Relaxed structures: Im-3m Li(110) on Cmcm SrSn(001)

15 cells of Li(110) on 4 of SrSn(001), with [001] along [100]; the film is strained by −1.8% and −2.7% in the plane and +1.5% along its normal. The learned potential PET-MAD placed the film on the substrate, for up to three pairs of terminations. DFT then relaxed up to 6 Å on each side of the interface, with the rest of the substrate held and the rest of the film rigid, and the same atoms of each slab alone.

The interface (Li75Sn24Sr24), relaxed in r2SCAN+rVV10:
123
Lattice="10.1416 0 0 5.0708 12.0675 0 0 0 38.4" pbc="T T F"
Sr 5.073 1.583 7.421
Sr 10.144 1.583 7.421
Sn 5.072 5.172 7.427
Sn 10.143 5.172 7.427
Sr 7.609 7.617 7.421
Sr 12.679 7.617 7.421
Sn 7.608 11.206 7.427
Sn 12.678 11.206 7.427
Sr 2.538 4.346 9.725
Sr 7.609 4.346 9.725
Sr 5.074 10.379 9.725
Sr 10.144 10.379 9.725
Sn 2.535 0.861 9.752
Sn 7.606 0.861 9.752
Sn 5.07 6.895 9.752
Sn 10.141 6.895 9.752
Sr 5.071 1.642 12.054
Sr 10.142 1.642 12.054
Sn 5.071 5.078 12.054
Sn 10.142 5.078 12.054
Sr 7.606 7.675 12.054
Sr 12.677 7.675 12.054
Sn 7.606 11.112 12.054
Sn 12.677 11.112 12.054
Sn 2.537 0.92 14.333
Sn 7.608 0.936 14.281
Sr 2.537 4.399 14.303
Sr 7.607 4.399 14.322
Sn 5.066 6.948 14.337
Sn 10.152 6.949 14.336
Sr 5.078 10.409 14.283
Sr 10.131 10.409 14.283
Sn 12.673 11.118 16.488
Sr 5.085 1.553 16.583
Sr 10.127 1.552 16.584
Sn 5.09 5.064 16.603
Sn 10.128 5.065 16.599
Sr 7.607 7.571 16.627
Sn 7.597 11.027 16.556
Sr 12.682 7.556 16.698
Sr 2.537 4.085 18.563
Sr 4.943 10.299 18.606
Sr 10.251 10.3 18.585
Sr 7.616 4.367 18.802
Sn 7.605 0.867 18.897
Sn 2.537 0.519 19.088
Sn 5.038 6.781 19.106
Sn 10.192 6.799 19.091
Li 5.152 1.426 20.212
Li 10.053 1.409 20.232
Li 7.606 8.317 20.222
Li 12.677 6.636 20.686
Li 10.692 4.371 21.248
Li 4.504 4.385 21.264
Li 12.681 11.379 21.288
Li 2.544 1.959 21.422
Li 4.373 8.558 21.409
Li 10.949 8.627 21.393
Li 7.6 2.422 21.525
Li 6.317 11.211 21.469
Li 8.967 11.219 21.477
Li 6.246 6.295 21.575
Li 9.089 6.394 21.599
Li 4.548 1.728 23.471
Li 10.697 1.713 23.479
Li 2.548 4.02 23.603
Li 6.188 8.947 23.573
Li 9.114 8.953 23.578
Li 9.14 4.062 23.721
Li 12.706 8.942 23.731
Li 10.923 11.197 23.709
Li 14.487 11.175 23.686
Li 6.099 4.059 23.752
Li 4.22 6.503 23.785
Li 11.072 6.513 23.785
Li 7.632 6.495 24.032
Li 7.635 11.685 24.026
Li 7.635 1.377 24.051
Li 2.562 1.706 26.271
Li 5.943 1.706 26.271
Li 9.323 1.706 26.271
Li 4.253 4.12 26.271
Li 7.633 4.12 26.271
Li 11.014 4.12 26.271
Li 5.943 6.534 26.271
Li 9.323 6.534 26.271
Li 12.704 6.534 26.271
Li 4.253 8.947 26.271
Li 7.633 8.947 26.271
Li 11.014 8.947 26.271
Li 5.943 11.361 26.271
Li 9.323 11.361 26.271
Li 12.704 11.361 26.271
Li 0.873 1.694 28.712
Li 4.253 1.694 28.712
Li 7.634 1.694 28.712
Li 2.563 4.107 28.712
Li 5.943 4.107 28.712
Li 9.324 4.107 28.712
Li 4.253 6.521 28.712
Li 7.634 6.521 28.712
Li 11.014 6.521 28.712
Li 5.943 8.934 28.712
Li 9.324 8.934 28.712
Li 12.704 8.934 28.712
Li 7.634 11.348 28.712
Li 11.014 11.348 28.712
Li 14.395 11.348 28.712
Li 2.561 1.707 31.099
Li 5.941 1.707 31.099
Li 9.322 1.707 31.099
Li 4.251 4.121 31.099
Li 7.632 4.121 31.099
Li 11.012 4.121 31.099
Li 5.941 6.534 31.099
Li 9.322 6.534 31.099
Li 12.703 6.534 31.099
Li 4.251 8.948 31.099
Li 7.632 8.948 31.099
Li 11.012 8.948 31.099
Li 5.941 11.361 31.099
Li 9.322 11.361 31.099
Li 12.703 11.361 31.099

The strained slab of Im-3m Li(110) alone (Li75), relaxed in r2SCAN+rVV10:
75
Lattice="10.1416 0 0 5.0708 12.0675 0 0 0 23.04" pbc="T T F"
Li 5.933 1.726 6.702
Li 2.578 1.753 6.709
Li 9.333 1.761 6.695
Li 7.613 4.138 6.719
Li 4.269 4.173 6.698
Li 11.03 4.169 6.716
Li 5.988 6.595 6.691
Li 9.337 6.579 6.707
Li 12.709 6.589 6.704
Li 4.273 8.999 6.691
Li 7.671 9.02 6.667
Li 11.029 9.008 6.691
Li 5.941 11.417 6.718
Li 12.703 11.404 6.726
Li 9.296 11.384 6.758
Li 4.266 1.647 9.113
Li 0.874 1.688 9.105
Li 7.638 1.673 9.096
Li 2.584 4.075 9.101
Li 5.93 4.066 9.118
Li 9.322 4.095 9.105
Li 4.276 6.518 9.101
Li 7.635 6.487 9.111
Li 11.032 6.483 9.108
Li 5.976 8.915 9.088
Li 9.341 8.888 9.084
Li 12.718 8.905 9.091
Li 7.613 11.33 9.127
Li 11.011 11.305 9.13
Li 14.386 11.33 9.109
Li 2.568 1.73 11.546
Li 5.949 1.73 11.546
Li 9.329 1.73 11.546
Li 4.258 4.143 11.546
Li 7.639 4.143 11.546
Li 11.02 4.143 11.546
Li 5.949 6.557 11.546
Li 9.329 6.557 11.546
Li 12.71 6.557 11.546
Li 4.258 8.97 11.546
Li 7.639 8.97 11.546
Li 11.02 8.97 11.546
Li 5.949 11.384 11.546
Li 9.329 11.384 11.546
Li 12.71 11.384 11.546
Li 0.879 1.717 13.987
Li 4.259 1.717 13.987
Li 7.64 1.717 13.987
Li 2.569 4.13 13.987
Li 5.949 4.13 13.987
Li 9.33 4.13 13.987
Li 4.259 6.544 13.987
Li 7.64 6.544 13.987
Li 11.02 6.544 13.987
Li 5.949 8.957 13.987
Li 9.33 8.957 13.987
Li 12.71 8.957 13.987
Li 7.64 11.371 13.987
Li 11.02 11.371 13.987
Li 14.401 11.371 13.987
Li 2.567 1.73 16.373
Li 5.947 1.73 16.373
Li 9.328 1.73 16.373
Li 4.257 4.144 16.373
Li 7.638 4.144 16.373
Li 11.018 4.144 16.373
Li 5.947 6.558 16.373
Li 9.328 6.558 16.373
Li 12.709 6.558 16.373
Li 4.257 8.971 16.373
Li 7.638 8.971 16.373
Li 11.018 8.971 16.373
Li 5.947 11.384 16.373
Li 9.328 11.384 16.373
Li 12.709 11.384 16.373
